Relaxed crystal structures

La3Co2Sn7 (Cmmm), relaxed in PBE:
{"group": "Cmmm", "cell": {"a": 4.649, "b": 27.797, "c": 4.639}, "sites": [["La", "2a", 0, 0, 0], ["La", "4j", 0, 0.3155, 0.5], ["Co", "4i", 0, 0.1275, 0], ["Sn", "2c", 0.5, 0, 0.5], ["Sn", "4i", 0, 0.2174, 0], ["Sn", "4i", 0, 0.4093, 0], ["Sn", "4j", 0, 0.0901, 0.5]]}

LaCoSn (Pnma), relaxed in PBE:
{"group": "Pnma", "cell": {"a": 7.957, "b": 4.79, "c": 7.05}, "sites": [["La", "4c", 0.962, 0.25, 0.6819], ["Co", "4c", 0.1421, 0.25, 0.0644], ["Sn", "4c", 0.3137, 0.25, 0.3829]]}

LaCoSn (Pnma), no spin, relaxed in PBE:
{"group": "Pnma", "cell": {"a": 7.961, "b": 4.764, "c": 7.014}, "sites": [["La", "4c", 0.9642, 0.25, 0.6799], ["Co", "4c", 0.1367, 0.25, 0.064], ["Sn", "4c", 0.3123, 0.25, 0.3818]]}

La2CoGe3 (P6/mmm), relaxed in PBE:
{"group": "P6/mmm", "cell": {"a": 8.44, "c": 4.344}, "sites": [["La", "1a", 0, 0, 0], ["La", "3f", 0.5, 0, 0], ["Co", "2d", "1/3", "2/3", 0.5], ["Ge", "6m", 0.1735, 0.347, 0.5]]}

LaCoGe (P4/nmm), relaxed in PBE:
{"group": "P4/nmm", "origin": 2, "cell": {"a": 4.199, "c": 7.096}, "sites": [["La", "2c", 0.25, 0.25, 0.6935], ["Co", "2a", 0.75, 0.25, 0], ["Ge", "2c", 0.25, 0.25, 0.1744]]}

LaCoGe (P4/nmm), no spin, relaxed in PBE:
{"group": "P4/nmm", "origin": 2, "cell": {"a": 4.169, "c": 7.174}, "sites": [["La", "2c", 0.25, 0.25, 0.6936], ["Co", "2a", 0.75, 0.25, 0], ["Ge", "2c", 0.25, 0.25, 0.1753]]}

La2Co3Ge5 (Ibam), relaxed in PBE:
{"group": "Ibam", "cell": {"a": 9.9, "b": 12.003, "c": 5.959}, "sites": [["La", "8j", 0.2616, 0.3671, 0], ["Co", "8j", 0.1101, 0.1357, 0], ["Co", "4b", 0.5, 0, 0.25], ["Ge", "4a", 0, 0, 0.25], ["Ge", "8g", 0, 0.2628, 0.25], ["Ge", "8j", 0.3464, 0.0994, 0]]}

La2Co3Ge5 (Ibam), no spin, relaxed in PBE:
{"group": "Ibam", "cell": {"a": 9.924, "b": 11.992, "c": 5.939}, "sites": [["La", "8j", 0.2625, 0.3672, 0], ["Co", "8j", 0.1108, 0.1358, 0], ["Co", "4b", 0.5, 0, 0.25], ["Ge", "4a", 0, 0, 0.25], ["Ge", "8g", 0, 0.263, 0.25], ["Ge", "8j", 0.3465, 0.0994, 0]]}

LaCoGe (P213), relaxed in PBE:
{"group": "P2_13", "cell": {"a": 6.313}, "sites": [["La", "4a", 0.1512, 0.1512, 0.1512], ["Co", "4a", 0.428, 0.428, 0.428], ["Ge", "4a", 0.8432, 0.8432, 0.8432]]}

LaCoSi (P213), relaxed in PBE:
{"group": "P2_13", "cell": {"a": 6.208}, "sites": [["La", "4a", 0.1503, 0.1503, 0.1503], ["Co", "4a", 0.418, 0.418, 0.418], ["Si", "4a", 0.8464, 0.8464, 0.8464]]}

LaCoGe (I41md), relaxed in PBE:
{"group": "I4_1md", "cell": {"a": 4.279, "c": 13.828}, "sites": [["La", "4a", 0, 0, 0], ["Co", "4a", 0, 0, 0.5944], ["Ge", "4a", 0, 0, 0.4213]]}

LaCoSi (I41md), relaxed in PBE:
{"group": "I4_1md", "cell": {"a": 4.229, "c": 13.554}, "sites": [["La", "4a", 0, 0, 0], ["Co", "4a", 0, 0, 0.5927], ["Si", "4a", 0, 0, 0.4207]]}
